Relaxed point defects in C5Ca2Ta3 (P2/m)

Each is one defect in a periodic cell, named by the atoms that it adds and removes. Nearby atoms may have rearranged, and its site needn't be the most stable one. Unless it was free, the lattice is the bulk crystal's, which may come from another functional.

One interstitial He atom (C40Ca16HeTa24), relaxed in r2SCAN with the lattice free:
81
Lattice="3.2947 0 -14.448 -8.8489 -6.5318 14.6297 -8.8489 6.5318 14.6297" pbc="T T T"
C 0.677 0 -8.42
Ta -1.139 -3.264 -7.102
Ta -1.139 -0.002 -7.102
Ta -1.14 3.264 -7.102
C -0.169 -1.633 -5.867
C -0.17 1.633 -5.868
Ta 0.783 0 -4.604
Ta -1.996 -1.633 -4.498
Ta -1.993 1.629 -4.5
C -1.043 0 -3.397
Ca -2.833 -3.264 -1.688
Ca -2.833 -0.002 -1.688
Ca -2.827 3.248 -1.716
C -0.694 0.021 0.043
C -4.88 -3.287 0.202
C -4.88 0.021 0.202
C -4.964 3.283 0.209
Ca -2.741 -0.002 1.932
Ca -5.512 -4.896 2.116
Ca -5.493 -1.633 2.115
Ca -5.512 1.63 2.116
Ca -5.527 4.899 2.12
C -4.531 -3.266 3.642
C -4.531 0 3.642
C -4.534 3.265 3.639
C -7.343 -4.902 3.675
C -7.345 -1.633 3.661
C -7.343 1.636 3.675
C -7.345 4.899 3.677
Ta -3.579 -1.633 4.742
Ta -3.582 1.629 4.745
Ta -6.358 -3.266 4.849
Ta -6.358 0 4.849
Ta -6.359 3.265 4.847
C -5.405 -1.633 6.111
C -5.404 1.633 6.112
C -8.171 -3.265 6.208
C -8.171 -0.001 6.208
C -8.171 3.266 6.21
Ta -7.212 -4.899 7.437
Ta -7.213 -1.633 7.438
Ta -7.212 1.633 7.437
Ta -7.21 4.899 7.436
Ta -9.989 0.002 7.528
C -6.252 -3.266 8.664
C -6.252 0 8.664
C -6.252 3.267 8.666
C -9.021 -1.633 8.762
C -9.019 1.633 8.762
Ta -8.063 -3.267 10.027
Ta -8.063 0.001 10.027
Ta -8.066 3.266 10.025
Ta -10.84 -1.633 10.132
Ta -10.842 1.637 10.129
C -7.08 -4.896 11.199
C -9.889 -3.267 11.235
C -7.078 -1.633 11.197
C -9.889 0.001 11.235
C -7.08 1.63 11.199
C -9.892 3.266 11.232
C -7.078 4.899 11.213
Ca -8.911 -4.902 12.758
Ca -8.896 -1.633 12.754
Ca -8.911 1.636 12.758
Ca -8.93 4.899 12.758
Ca -11.676 0.018 12.914
C -9.459 -3.249 14.664
C -9.459 -0.017 14.664
C -9.543 3.245 14.672
He -11.636 -1.633 14.759
C -13.813 -0.017 14.839
Ca -11.596 -3.284 16.59
Ca -11.596 0.018 16.59
Ca -11.59 3.268 16.562
C -13.383 0.001 18.268
Ta -12.431 -1.633 19.372
Ta -12.43 1.637 19.374
Ta -15.208 0.001 19.477
C -14.251 -1.633 20.742
C -14.253 1.633 20.742
C -15.1 -0.001 23.295
